Relaxed surfaces of CoIr2 (R-3m)

Miller indices refer to the conventional cell with roughly a = 2.7 Å, c = 38.3 Å. A slab's termination, or an adsorbate's site, needn't be the most stable one. Unless it was free, the lattice is the bulk crystal's, which may come from another functional.

A (0001) slab (2 Co and 4 Ir atoms, net moment 4.7 μB), relaxed in r2SCAN with the first 3 atoms held:
6
Lattice="2.6878 0 0 -1.3439 2.3277 0 0 0 24.8291" pbc="T T F"
Ir 0 0 5.968
Co 0 1.552 7.995
Co 0 0 9.868
Ir 0 1.552 11.962
Ir 0 0 14.193
Ir 1.344 0.776 16.376

A (0001) slab with H2O added as an adsorbate (14 Co, 2 H, 28 Ir and 1 O atoms, net moment 33 μB), relaxed in r2SCAN with the first 21 atoms held:
45
Lattice="-1.3439 6.983 0 -6.7194 2.3277 0 0 0 24.8291" pbc="T T F"
Ir 0 0 5.968
Ir -4.032 2.328 5.968
Ir -1.344 2.328 5.968
Ir -5.376 4.655 5.968
Ir -2.688 4.655 5.968
Ir -6.719 6.983 5.968
Ir -4.032 6.983 5.968
Co -2.688 1.552 7.995
Co -6.719 3.879 7.995
Co -4.032 3.879 7.995
Co -1.344 3.879 7.995
Co -5.376 6.207 7.995
Co -2.688 6.207 7.995
Co -6.719 8.535 7.995
Co 0 0 9.868
Co -4.032 2.328 9.868
Co -1.344 2.328 9.868
Co -5.376 4.655 9.868
Co -2.688 4.655 9.868
Co -6.719 6.983 9.868
Co -4.032 6.983 9.868
Ir -2.689 1.55 11.96
Ir -6.719 3.88 11.966
Ir -4.029 3.877 11.962
Ir -1.341 3.879 11.966
Ir -5.376 6.205 11.966
Ir -2.686 6.206 11.954
Ir -6.719 8.536 11.959
Ir -6.719 2.33 14.188
Ir -4.031 2.325 14.178
Ir -1.341 2.329 14.208
Ir -5.378 4.654 14.207
Ir -2.683 4.651 14.186
Ir -6.717 6.974 14.214
Ir -4.034 6.979 14.185
Ir -1.348 0.761 16.37
Ir -5.369 3.087 16.369
Ir -2.701 3.106 16.37
Ir -6.719 5.438 16.418
Ir -4.017 5.434 16.37
Ir -1.352 5.441 16.368
Ir -5.365 7.77 16.368
O -6.715 5.352 18.716
H -0.743 2.422 18.857
H -5.923 4.811 18.857

A (0001) slab with NH3 added as an adsorbate (14 Co, 3 H, 28 Ir and 1 N atoms, net moment 33.1 μB), relaxed in r2SCAN with the first 21 atoms held:
46
Lattice="-1.3439 6.983 0 -6.7194 2.3277 0 0 0 24.8291" pbc="T T F"
Ir 0 0 5.968
Ir -4.032 2.328 5.968
Ir -1.344 2.328 5.968
Ir -5.376 4.655 5.968
Ir -2.688 4.655 5.968
Ir -6.719 6.983 5.968
Ir -4.032 6.983 5.968
Co -2.688 1.552 7.995
Co -6.719 3.879 7.995
Co -4.032 3.879 7.995
Co -1.344 3.879 7.995
Co -5.376 6.207 7.995
Co -2.688 6.207 7.995
Co -6.719 8.535 7.995
Co 0 0 9.868
Co -4.032 2.328 9.868
Co -1.344 2.328 9.868
Co -5.376 4.655 9.868
Co -2.688 4.655 9.868
Co -6.719 6.983 9.868
Co -4.032 6.983 9.868
Ir -2.689 1.554 11.969
Ir -6.717 3.878 11.956
Ir -4.029 3.88 11.969
Ir -1.345 3.877 11.969
Ir -5.376 6.207 11.954
Ir -2.688 6.21 11.956
Ir -6.722 8.533 11.956
Ir 0 0 14.182
Ir -4.027 2.334 14.213
Ir -1.352 2.329 14.213
Ir -2.685 4.648 14.213
Ir -5.371 4.653 14.188
Ir -6.724 6.98 14.188
Ir -4.032 6.989 14.188
Ir -1.339 0.758 16.371
Ir -5.394 3.108 16.371
Ir -6.703 5.434 16.369
Ir -4.043 5.444 16.369
Ir -1.331 5.445 16.371
Ir -5.381 7.743 16.369
Ir -2.688 3.104 16.46
N -2.688 3.104 18.609
H -3.477 2.559 18.942
H -1.822 2.692 18.942
H -2.765 4.059 18.942
